Relaxed crystal structures

Y7Ta3O18 (P-1), relaxed in r2SCAN:
{"group": "P-1", "cell": {"a": 6.388, "b": 6.382, "c": 18.588, "alpha": 89.93, "beta": 90.02, "gamma": 70.53}, "sites": [["Y", "1a", 0, 0, 0], ["Y", "1g", 0, 0.5, 0.5], ["Y", "2i", -0.0052, 0.0098, 0.3945], ["Y", "2i", -0.0179, 0.017, 0.8012], ["Y", "2i", 0.0316, 0.5038, 0.3015], ["Y", "2i", 0.0347, 0.5016, 0.899], ["Y", "2i", 0.5005, 0.9641, 0.0996], ["Y", "2i", 0.4966, 0.9685, 0.7002], ["Ta", "1e", 0.5, 0.5, 0], ["Ta", "1f", 0.5, 0, 0.5], ["Ta", "2i", 0.4977, 0.5009, 0.4113], ["Ta", "2i", 0.5017, 0.4967, 0.2039], ["O", "2i", 0.1305, 0.1296, 0.0992], ["O", "2i", 0.1301, 0.1282, 0.7052], ["O", "2i", 0.1398, 0.138, 0.3019], ["O", "2i", 0.1362, 0.1375, 0.899], ["O", "2i", 0.1567, 0.623, 0.4061], ["O", "2i", 0.1708, 0.1119, 0.4907], ["O", "2i", 0.1751, 0.5735, 0.1905], ["O", "2i", 0.178, 0.5706, 0.013], ["O", "2i", 0.1797, 0.5715, 0.7854], ["O", "2i", 0.1762, 0.5826, 0.606], ["O", "2i", 0.4037, 0.3695, 0.4987], ["O", "2i", 0.4, 0.8565, 0.5922], ["O", "2i", 0.4185, 0.8254, 0.2121], ["O", "2i", 0.4251, 0.8234, 0.9877], ["O", "2i", 0.4436, 0.8158, 0.8126], ["O", "2i", 0.4349, 0.4369, 0.8987], ["O", "2i", 0.4499, 0.8258, 0.3956], ["O", "2i", 0.4436, 0.4387, 0.3064]]}

CuTaO3 (C2/m), relaxed in PBEsol:
{"group": "C2/m", "cell": {"a": 9.537, "b": 8.549, "c": 6.771, "beta": 89.27}, "sites": [["Cu", "4g", 0, 0.1504, 0], ["Cu", "4i", 0.2133, 0, 0.1999], ["Ta", "4h", 0, 0.2005, 0.5], ["Ta", "4i", 0.2492, 0, 0.7269], ["O", "4i", 0.1287, 0, 0.4432], ["O", "4i", 0.3139, 0, 0.9767], ["O", "8j", 0.0932, 0.1633, 0.7578], ["O", "8j", 0.1326, 0.3388, 0.3928]]}
